Relaxed crystal structures

KBiTe2 (Fd-3m), relaxed in r2SCAN+rVV10:
{"group": "Fd-3m", "origin": 2, "cell": {"a": 13.214}, "sites": [["K", "16c", 0, 0, 0], ["Bi", "16d", 0.5, 0.5, 0.5], ["Te", "32e", 0.2603, 0.2603, 0.2603]]}

K5LaBi4Te10 (I41/a), relaxed in r2SCAN+rVV10:
{"group": "I4_1/a", "origin": 2, "cell": {"a": 20.971, "c": 13.267}, "sites": [["La", "8c", 0, 0, 0], ["Bi", "16f", 0.2006, 0.1001, -0.0029], ["Bi", "16f", 0.4007, 0.1998, -0.0007], ["K", "8d", 0, 0, 0.5], ["K", "16f", 0.6988, 0.0996, 0.0019], ["K", "16f", 0.8995, 0.1993, -0.0005], ["Te", "16f", 0.8511, 0.0418, 0.0138], ["Te", "16f", 0.454, 0.8412, 0.0112], ["Te", "16f", 0.0557, 0.6442, 0.0111], ["Te", "16f", 0.6542, 0.4411, 0.0085], ["Te", "16f", 0.2552, 0.2413, 0.0062]]}

K5LaBi4Te10 (C2/m), relaxed in r2SCAN+rVV10:
{"group": "C2/m", "cell": {"a": 7.904, "b": 22.843, "c": 8.573, "beta": 107.95}, "sites": [["La", "2a", 0, 0, 0], ["Bi", "4g", 0, 0.2008, 0], ["Bi", "4g", 0, 0.3994, 0], ["K", "2d", 0, 0.5, 0.5], ["K", "4h", 0, 0.1001, 0.5], ["K", "4h", 0, 0.2984, 0.5], ["Te", "4i", 0.7333, 0, 0.2191], ["Te", "8j", 0.7385, 0.1994, 0.2136], ["Te", "8j", 0.7423, 0.3972, 0.2181]]}

Cs5LaBi4Te10 (C2/m), relaxed in r2SCAN+rVV10:
{"group": "C2/m", "cell": {"a": 7.989, "b": 23.088, "c": 9.276, "beta": 106.72}, "sites": [["La", "2a", 0, 0, 0], ["Bi", "4g", 0, 0.2007, 0], ["Bi", "4g", 0, 0.3995, 0], ["Cs", "2d", 0, 0.5, 0.5], ["Cs", "4h", 0, 0.1002, 0.5], ["Cs", "4h", 0, 0.2976, 0.5], ["Te", "4i", 0.7269, 0, 0.1981], ["Te", "8j", 0.7312, 0.1993, 0.193], ["Te", "8j", 0.7354, 0.3972, 0.1976]]}

Cs5YBi4Te10 (C2/m), relaxed in r2SCAN+rVV10:
{"group": "C2/m", "cell": {"a": 7.919, "b": 22.864, "c": 9.257, "beta": 106.58}, "sites": [["Y", "2a", 0, 0, 0], ["Bi", "4g", 0, 0.1997, 0], ["Bi", "4g", 0, 0.4003, 0], ["Cs", "2d", 0, 0.5, 0.5], ["Cs", "4h", 0, 0.1002, 0.5], ["Cs", "4h", 0, 0.3013, 0.5], ["Te", "4i", 0.7363, 0, 0.1939], ["Te", "8j", 0.7313, 0.1999, 0.1949], ["Te", "8j", 0.7288, 0.4015, 0.1931]]}

Cs5LaBi4Te10 (Cmcm), relaxed in r2SCAN+rVV10:
{"group": "Cmcm", "cell": {"a": 23.046, "b": 7.977, "c": 17.762}, "sites": [["La", "4a", 0, 0, 0], ["Bi", "8e", 0.2008, 0, 0], ["Bi", "8e", 0.3995, 0, 0], ["Cs", "4c", 0, 0.6741, 0.25], ["Cs", "8g", 0.2026, 0.6619, 0.25], ["Cs", "8g", 0.3999, 0.6679, 0.25], ["Te", "8f", 0, 0.3403, 0.0995], ["Te", "16h", 0.1993, 0.3326, 0.0967], ["Te", "16h", 0.3971, 0.3308, 0.099]]}

YBiTe3 (R-3), relaxed in r2SCAN+rVV10:
{"group": "R-3", "cell": {"a": 7.758, "c": 20.978}, "sites": [["Bi", "6c", 0, 0, 0.3463], ["Y", "6c", 0, 0, 0.1544], ["Te", "18f", 0.31, 0.003, 0.2484]]}

Rb5LaBi4Te10 (C2/m), relaxed in r2SCAN+rVV10:
{"group": "C2/m", "cell": {"a": 7.954, "b": 22.989, "c": 8.882, "beta": 107.43}, "sites": [["La", "2a", 0, 0, 0], ["Bi", "4g", 0, 0.2007, 0], ["Bi", "4g", 0, 0.3995, 0], ["Rb", "2d", 0, 0.5, 0.5], ["Rb", "4h", 0, 0.1001, 0.5], ["Rb", "4h", 0, 0.2981, 0.5], ["Te", "4i", 0.7303, 0, 0.209], ["Te", "8j", 0.735, 0.1993, 0.2036], ["Te", "8j", 0.739, 0.3972, 0.2081]]}

Cs5LaBi4Te10 (C2/m), relaxed in r2SCAN+rVV10:
{"group": "C2/m", "cell": {"a": 7.974, "b": 23.04, "c": 17.778, "beta": 90.01}, "sites": [["Bi", "2a", 0, 0, 0], ["La", "4g", 0, 0.199, 0], ["Bi", "4g", 0, 0.4012, 0], ["Bi", "2c", 0, 0, 0.5], ["Bi", "4h", 0, 0.2001, 0.5], ["Bi", "4h", 0, 0.3999, 0.5], ["Cs", "4i", 0.6621, 0, 0.2515], ["Cs", "8j", 0.6708, 0.1999, 0.251], ["Cs", "8j", 0.6655, 0.4012, 0.2508], ["Te", "4i", 0.3326, 0, 0.0963], ["Te", "8j", 0.3373, 0.198, 0.1007], ["Te", "8j", 0.3299, 0.4024, 0.0991], ["Te", "4i", 0.333, 0, 0.4033], ["Te", "8j", 0.3335, 0.1998, 0.4026], ["Te", "8j", 0.3335, 0.4, 0.403]]}

Cs5LaBi4Te10 (Cmcm), relaxed in r2SCAN+rVV10:
{"group": "Cmcm", "cell": {"a": 4.604, "b": 39.908, "c": 17.774}, "sites": [["La", "4a", 0, 0, 0], ["Bi", "8f", 0, 0.2007, -0.0005], ["Bi", "8f", 0, 0.3988, -0.0008], ["Cs", "4c", 0, 0.1351, 0.25], ["Cs", "4c", 0, 0.3335, 0.25], ["Cs", "4c", 0, 0.5332, 0.25], ["Cs", "4c", 0, 0.7334, 0.25], ["Cs", "4c", 0, 0.9314, 0.25], ["Te", "8f", 0, 0.0685, 0.0994], ["Te", "8f", 0, 0.2667, 0.0985], ["Te", "8f", 0, 0.465, 0.1003], ["Te", "8f", 0, 0.6675, 0.0964], ["Te", "8f", 0, 0.8656, 0.0962]]}
